Relaxed point defects in PdCrO4 (Cmmm)

Each is one defect in a periodic cell, named by the atoms that it adds and removes. Nearby atoms may have rearranged, and its site needn't be the most stable one. Unless it was free, the lattice is the bulk crystal's, which may come from another functional.

One interstitial H atom (Cr8HO32Pd8), relaxed in r2SCAN with the lattice free:
49
Lattice="0.128 6.2642 6.0398 6.2309 -6.1393 0 -12.4619 12.2787 -12.0794" pbc="T T T"
O -6.278 7.446 -10.577
O -9.395 10.511 -10.574
Pd -6.137 6.173 -9.066
Pd -9.332 9.223 -9.066
O -7.345 9.357 -9.066
O -10.429 12.456 -9.066
O -3.164 4.371 -7.558
O -6.278 7.446 -7.555
Cr -6.157 9.296 -7.554
Cr -9.254 12.35 -7.558
O -4.253 6.304 -6.058
Pd -3.099 3.079 -6.05
Pd -6.232 6.163 -6.045
O -4.959 9.212 -6.044
O -7.342 9.365 -6.037
O -8.091 12.278 -6.048
Cr -3.109 6.222 -4.592
O -0.072 1.315 -4.527
O -3.228 4.361 -4.543
Cr -6.141 9.287 -4.548
O -5.974 11.146 -4.542
O -9.099 14.183 -4.523
Pd 0.011 0.02 -3.026
O -1.148 3.342 -3.026
H -1.625 4.967 -3.026
O -1.781 5.956 -3.026
O -4.232 6.291 -3.026
O -4.965 9.219 -3.026
O 3.003 -1.778 -1.509
O -0.072 1.315 -1.526
Cr 0.09 3.147 -1.504
Cr -3.109 6.222 -1.461
O -2.868 8.044 -1.529
O -5.974 11.146 -1.511
Pd 3.132 -3.061 -0.003
Pd -0.001 0.024 -0.008
O 1.978 0.165 0.005
O 1.272 3.072 -0.009
O -1.111 3.226 -0.015
O -1.86 6.138 -0.004
Cr 3.208 0.071 1.505
Cr 0.074 3.156 1.501
O 0.196 4.999 1.504
O -2.903 8.059 1.501
O 4.387 0.007 3.013
O 1.251 3.063 3.013
Pd 3.223 3.191 3.013
O 3.328 1.919 4.526
O 0.196 4.999 4.523

One O vacancy (Cr16O63Pd16), relaxed in r2SCAN:
95
Lattice="-6.3407 -6.2675 -6.0171 -6.3407 6.2675 -6.0171 -12.6814 0 -24.0684" pbc="T T T"
O -23.383 -0.003 -33.125
Cr -22.196 -0.009 -31.601
O -21.007 0.003 -30.095
O -20.208 3.131 -30.095
O -20.198 -3.207 -30.021
Cr -19.022 -2.927 -28.581
O -19.022 -1.219 -28.581
O -19.022 1.303 -28.581
Cr -19.022 3.138 -28.581
O -17.846 -3.207 -27.141
Pd -19.022 0.033 -27.052
O -17.037 0.003 -27.068
O -17.837 3.131 -27.068
Pd -15.852 3.123 -27.07
O -15.863 -4.427 -25.583
O -15.857 -1.862 -25.579
O -19.022 -1.3 -25.591
Cr -15.848 -0.009 -25.561
O -15.84 1.841 -25.562
O -15.846 4.405 -25.567
O -19.022 1.286 -25.55
Pd -15.851 -3.145 -24.076
O -17.042 -0.018 -24.074
Pd -15.849 3.12 -24.057
O -14.661 -0.003 -24.038
Pd -12.681 -0.013 -23.987
O -15.848 -4.423 -22.564
O -15.855 -1.87 -22.564
O -12.681 -1.305 -22.564
Cr -15.857 -0.023 -22.564
O -15.876 1.838 -22.564
O -15.84 4.41 -22.564
O -13.867 -3.137 -21.05
O -17.042 -0.018 -21.055
O -14.661 -0.003 -21.09
Pd -12.681 -0.013 -21.141
Pd -15.849 3.12 -21.072
O -13.858 3.061 -21.124
Cr -15.848 -0.009 -19.567
O -12.681 1.274 -19.581
Cr -12.681 -3.096 -19.544
O -12.681 -1.317 -19.501
Cr -12.681 3.084 -19.549
O -14.664 -0.006 -18.052
Pd -12.681 -0.003 -18.051
O -10.698 -0.006 -18.052
O -13.868 3.124 -18.059
O -11.495 3.124 -18.059
Pd -12.681 6.25 -18.055
O -13.873 -3.15 -18.044
O -11.489 -3.15 -18.044
Cr -12.681 -3.152 -16.547
O -12.681 -1.291 -16.547
Cr -9.513 0.004 -16.547
O -12.681 1.29 -16.547
Cr -12.681 3.124 -16.547
O -11.489 -3.15 -15.05
Pd -12.681 -0.003 -15.044
O -10.698 -0.006 -15.042
O -8.326 0.003 -15.034
O -11.495 3.124 -15.036
Pd -9.51 3.123 -15.036
O -12.681 -1.317 -13.593
O -9.5 -4.427 -13.549
O -9.506 -1.862 -13.544
Cr -9.515 -0.009 -13.527
O -12.681 1.274 -13.513
O -9.523 1.841 -13.528
O -9.516 4.405 -13.533
Pd -9.512 -3.145 -12.041
O -10.702 -0.003 -12.004
O -8.321 -0.018 -12.04
Pd -9.514 3.12 -12.023
O -9.515 -4.423 -10.53
O -9.507 -1.87 -10.53
O -6.341 -1.299 -10.53
Cr -9.506 -0.023 -10.53
O -6.341 1.263 -10.53
O -9.487 1.838 -10.53
O -9.522 4.41 -10.53
O -7.527 -3.143 -9.018
O -8.321 -0.018 -9.02
Pd -6.341 -0.018 -9.022
Pd -9.514 3.12 -9.037
O -7.533 3.117 -9.033
Cr -6.341 -3.183 -7.528
O -6.341 -1.3 -7.503
O -6.341 1.286 -7.544
Cr -6.341 3.171 -7.533
O -5.164 -3.207 -5.953
Pd -6.341 0.033 -6.042
O -4.356 0.003 -6.026
O -5.155 3.131 -6.027
Cr -3.169 0.004 -4.513
O -1.983 -0.006 -3.008

One interstitial He atom (Cr8HeO32Pd8), relaxed in r2SCAN with the lattice free:
49
Lattice="0.0247 6.2777 6.0123 -6.3678 -0.0249 -6.0123 -12.7849 -12.6053 -12.0247" pbc="T T T"
O -17.968 -9.53 -15.002
O -15.883 -10.741 -13.525
O -15.972 -8.168 -13.537
Pd -15.95 -9.452 -12.031
O -13.968 -9.425 -12.018
O -14.751 -6.351 -12.018
Cr -12.78 -9.451 -10.522
O -12.74 -7.609 -10.522
Cr -15.939 -6.325 -10.522
O -12.776 -5.046 -10.522
Pd -9.62 -9.431 -9.026
O -14.751 -6.351 -9.025
Pd -12.769 -6.324 -9.012
O -10.784 -6.241 -9.006
O -11.543 -3.232 -9.006
O -12.748 -7.608 -7.506
Cr -9.565 -6.287 -7.526
O -12.836 -5.035 -7.518
O -9.491 -4.438 -7.518
Cr -12.762 -3.187 -7.526
O -9.579 -1.866 -7.506
Pd -12.731 -6.32 -6.005
Pd -6.402 -6.299 -6.018
O -10.752 -6.246 -6.041
O -11.575 -3.227 -6.041
Pd -9.596 -3.153 -6.005
O -7.574 -3.123 -5.987
O -8.361 -0.048 -5.987
O -9.58 -4.44 -4.509
Cr -6.336 -3.193 -4.509
O -9.911 -1.88 -4.509
He -7.967 -1.585 -4.509
O -6.023 -1.29 -4.509
Cr -9.599 0.022 -4.509
O -6.354 1.27 -4.509
O -7.574 -3.123 -3.032
Pd -3.19 -3.125 -3
O -8.361 -0.048 -3.032
Pd -6.339 -0.017 -3.014
O -4.359 0.057 -2.977
O -6.355 -1.305 -1.512
Cr -3.172 0.016 -1.492
O -6.444 1.268 -1.5
Cr -6.37 3.116 -1.492
O -4.391 0.061 -0.013
O -5.151 3.071 -0.013
O -3.159 1.876 1.503
O -3.194 4.439 1.503
O -1.183 3.18 3
